Relaxed structures from a DFT study of the aqueous equilibrium [BaCl(H2O)7]⁺ + H2O ⇌ [BaCl(OH)(H2O)7] + H⁺

They can include metastable forms and fragments. Learned potentials proposed many of the starting structures.

A dissolved species (1 Ba, 1 Cl, 14 H and 7 O atoms, charge +1, singlet), relaxed in B3LYP-D4 in a continuum of water:
23
pbc="F F F"
Ba -0.016 0.074 0.102
Cl -2.415 -2.278 -0.84
O 1.28 -0.916 -2.171
O -1.792 0.567 -2.049
O 1.339 2.304 -0.892
O -0.127 2.077 2.031
O 0.136 -2.613 0.985
O 2.593 -0.297 1.011
O -2.418 -0.269 1.577
H -2.292 -0.27 -1.942
H -3.101 0.415 1.657
H -0.626 -2.929 0.455
H 0.833 -1.459 -2.839
H 3.232 0.427 1.099
H 1.09 3.219 -0.693
H -0.695 2.028 2.815
H 0.594 2.676 2.277
H -2.798 -0.946 0.977
H 2.868 -0.955 1.668
H -2.463 1.268 -2.057
H 0.874 -3.194 0.745
H 1.718 2.336 -1.785
H 2.185 -1.265 -2.132

A dissolved species (1 Ba, 1 Cl, 12 H and 6 O atoms, charge +1, singlet), relaxed in B3LYP-D4 in a continuum of water:
20
pbc="F F F"
Ba -0.258 0.07 0.313
Cl -1.767 1.612 2.464
O 2.132 -0.288 1.704
O -0.379 -2.307 1.778
O -2.303 -1.553 -0.658
O 1.084 2.515 0.004
O 1.441 -0.395 -1.876
O -1.556 1.352 -1.812
H 2.404 -0.492 -1.808
H -2.976 -1.311 -1.312
H 1.908 2.625 -0.496
H 2.887 0.321 1.699
H 0.145 -2.493 2.572
H -1.374 2.269 -2.072
H -2.464 1.183 -2.106
H 1.292 0.019 -2.74
H 1.091 3.23 0.659
H -1.173 -2.856 1.867
H -2.597 -2.402 -0.294
H 2.464 -1.1 2.116

A dissolved species with 12 outer waters (1 Ba, 1 Cl, 38 H and 19 O atoms, charge +1, singlet), relaxed in B3LYP-D4 in a continuum of water:
59
pbc="F F F"
Ba -0.8 -0.29 -0.411
Cl -2.737 -1.977 -2.367
O 1.023 -0.684 -2.52
O -2.578 1.623 -1.533
O 0.517 2.27 -0.798
O -0.973 1.479 1.877
O -0.428 -2.944 0.578
O 1.622 -0.522 1.151
O -3.011 -0.935 1.244
H -3.497 1.271 -1.486
H -2.701 -0.866 2.175
H -1.247 -3.47 0.421
H 1.208 0.189 -2.929
H 1.816 0.393 1.465
H -0.176 2.943 -0.662
H -1.248 0.922 2.638
H -0.048 1.755 2.054
H -3.324 -1.846 1.142
H 1.374 -1.045 1.943
H -2.525 2.409 -0.945
H 0.304 -3.419 0.108
H 0.785 2.323 -1.745
H 1.861 -0.977 -2.093
O 3.005 -1.676 -0.894
H 2.65 -1.237 -0.084
H 3.985 -1.576 -0.876
O 3.623 3.929 2.595
H 4.353 4.084 1.974
H 3.259 4.813 2.763
O 0.351 -2.158 3.025
H 0.027 -2.599 2.194
H 0.709 -2.862 3.587
O -1.591 1.909 -4.063
H -1.998 1.856 -3.161
H -1.966 2.706 -4.467
O 1.045 1.948 -3.465
H 1.588 2.451 -4.09
H 0.11 2 -3.796
O 1.67 -4.043 -0.786
H 2.177 -4.696 -0.28
H 2.254 -3.244 -0.84
O -4.908 0.151 -1.546
H -5.197 -0.042 -0.64
H -4.334 -0.613 -1.789
O -1.719 -0.505 3.642
H -2.033 -0.532 4.558
H -0.968 -1.147 3.579
O 1.728 2.142 1.659
H 2.399 2.798 1.957
H 1.497 2.354 0.727
O 5.765 -1.474 -0.954
H 6.085 -0.568 -1.092
H 6.191 -1.758 -0.13
O -1.827 3.532 0.276
H -2.216 4.33 0.663
H -1.661 2.909 1.021
O -2.789 -4.181 -0.142
H -3.565 -4.084 0.43
H -2.915 -3.518 -0.862

A dissolved species with 12 outer waters (1 Ba, 1 Cl, 40 H and 20 O atoms, charge +1, singlet), relaxed in B3LYP-D4 in a continuum of water:
62
pbc="F F F"
Ba -0.168 1.498 0.149
Cl 0.828 4.635 -0.392
O -2.592 2.961 0.123
O 2.713 2.227 0.256
O 1.024 -0.251 2.078
O 0.933 -0.769 -1.228
O -0.757 2.612 2.679
O -1.958 -0.65 0.8
O 0.893 2.291 -2.526
O -2.064 0.328 -1.789
H -3.245 2.716 -0.568
H -3.06 2.874 0.981
H 3.08 2.013 -0.632
H 2.433 3.165 0.189
H 2 -0.309 1.975
H 0.669 -1.169 2.022
H 0.717 -0.632 -2.174
H 1.919 -0.809 -1.177
H -0.371 2.097 3.423
H -1.727 2.608 2.829
H -1.489 -1.416 1.197
H -2.76 -0.51 1.348
H 0.909 3.217 -2.206
H 1.833 2.003 -2.518
H -1.53 -0.019 -2.534
H -2.171 -0.386 -1.13
O 0.677 -3.421 -0.626
H 0.679 -2.474 -0.918
H 0.041 -3.889 -1.216
O -1.101 -4.801 -2.231
H -2.015 -4.496 -2.113
H -0.927 -4.683 -3.178
O 3.713 0.071 1.573
H 4.425 0.149 2.226
H 3.508 0.987 1.272
O 3.666 -1.036 -0.968
H 3.672 -2.024 -0.985
H 3.807 -0.767 -0.032
O 0.556 0.946 4.476
H 0.743 0.405 3.667
H -0.017 0.392 5.027
O -0.287 -2.645 1.763
H 0.049 -3.085 0.938
H -0.413 -3.343 2.423
O 3.383 -3.77 -0.944
H 2.396 -3.762 -0.873
H 3.575 -4.21 -1.786
O -0.101 0.002 -3.7
H 0.041 -0.199 -4.636
H 0.184 0.931 -3.564
O 3.501 1.357 -2.265
H 4.312 1.658 -2.699
H 3.667 0.432 -1.967
O -3.547 2.501 2.692
H -3.878 1.572 2.67
H -4.196 3.011 3.198
O -4.228 -0.147 2.375
H -4.276 -0.693 3.177
H -5.071 -0.301 1.918
O -4.142 2.056 -2.023
H -3.471 1.33 -2.04
H -4.981 1.623 -1.805

A dissolved species (1 Ba, 1 Cl, 15 H and 8 O atoms, singlet), relaxed in B3LYP-D4 in a continuum of water:
25
pbc="F F F"
Ba -0.211 -0.287 -0.607
Cl -1.927 -1.215 -3.143
O -1.605 -2.761 -0.397
O 1.881 -2.119 -0.731
O 0.826 0.38 -3.184
O 1.995 1.247 0.481
O -0.168 1.87 1.901
O -2.38 0.671 1.029
O 0.145 -0.747 2.233
O -0.636 2.564 -0.621
H -2.335 -2.896 0.228
H -2.032 -2.643 -1.27
H 2.788 -1.899 -0.466
H 1.774 -3.055 -0.499
H 1.656 0.009 -3.523
H 0.118 -0.117 -3.641
H 2.649 0.747 0.992
H 1.34 1.595 1.155
H -0.167 2.506 2.63
H -2.753 0.045 1.667
H -1.7 1.2 1.54
H 1.036 -0.987 2.527
H 0.087 0.248 2.34
H 0.074 3.098 -1.006
H -0.455 2.547 0.364

A dissolved species (1 Ba, 1 Cl, 7 H and 4 O atoms, singlet), relaxed in B3LYP-D4 in a continuum of water:
13
pbc="F F F"
Ba -0.087 0.616 -0.435
Cl 1.33 3.244 -0.988
O -1.7 1.347 1.705
O 2.268 -0.686 -1.149
O 0.33 -1.509 1.323
O -1.778 0.288 -2.223
H -1.391 1.494 2.612
H -2.641 1.125 1.792
H 2.434 -1.639 -1.082
H 2.896 -0.367 -1.816
H -0.29 -1.839 1.992
H 1.003 -2.201 1.236
H -2.373 0.127 -2.967

A dissolved species with 12 outer waters (1 Ba, 1 Cl, 39 H and 20 O atoms, singlet), relaxed in B3LYP-D4 in a continuum of water:
61
pbc="F F F"
Ba -1.003 0.39 -0.379
Cl -2.978 -0.972 -2.462
O -1.557 -2.091 0.982
O 1.427 -1.03 -0.456
O 0.341 1.239 -2.758
O 0.951 2.416 0.34
O -1.1 2.896 1.892
O -3.184 1.26 1.296
O -0.425 0.381 2.463
O -1.977 3.08 -0.692
H -2.37 -1.924 1.514
H -1.806 -2.749 0.292
H 1.731 -1.009 0.488
H 1.325 -1.985 -0.673
H 1.303 1.107 -2.608
H 0.088 0.652 -3.509
H 1.792 2.126 0.751
H 0.314 2.717 1.06
H -1.126 3.629 2.523
H -3.375 0.539 1.923
H -2.56 1.897 1.738
H 0.527 0.169 2.519
H -0.535 1.371 2.472
H -1.381 3.538 -1.324
H -1.66 3.284 0.226
O -0.276 3.955 -2.753
H -0.055 3.002 -2.872
H 0.486 4.304 -2.235
O 3.622 1.731 0.74
H 4.007 1.017 1.288
H 3.547 1.358 -0.165
O -5.185 -1.548 -0.189
H -5.54 -2.431 -0.375
H -4.516 -1.397 -0.892
O 0.925 -3.74 -0.736
H 0.91 -3.821 0.247
H 1.591 -4.371 -1.048
O 1.774 4.631 -1.003
H 1.514 3.823 -0.486
H 2.658 4.434 -1.348
O 2.013 -0.965 2.194
H 1.725 -1.888 2.355
H 2.974 -0.897 2.383
O -0.727 -0.445 -4.667
H -1.459 -0.721 -4.074
H -0.223 -1.257 -4.833
O 0.62 -3.364 1.988
H -0.23 -2.904 1.759
H 0.385 -4.053 2.627
O -1.838 -3.737 -1.229
H -0.857 -3.776 -1.241
H -2.085 -2.967 -1.782
O -3.886 -1.334 2.214
H -4.333 -1.823 2.921
H -4.443 -1.454 1.404
O 2.944 0.705 -1.819
H 2.476 -0.05 -1.374
H 3.611 0.301 -2.394
O 4.689 -0.319 2.434
H 5.051 -0.029 3.286
H 5.37 -0.897 2.055
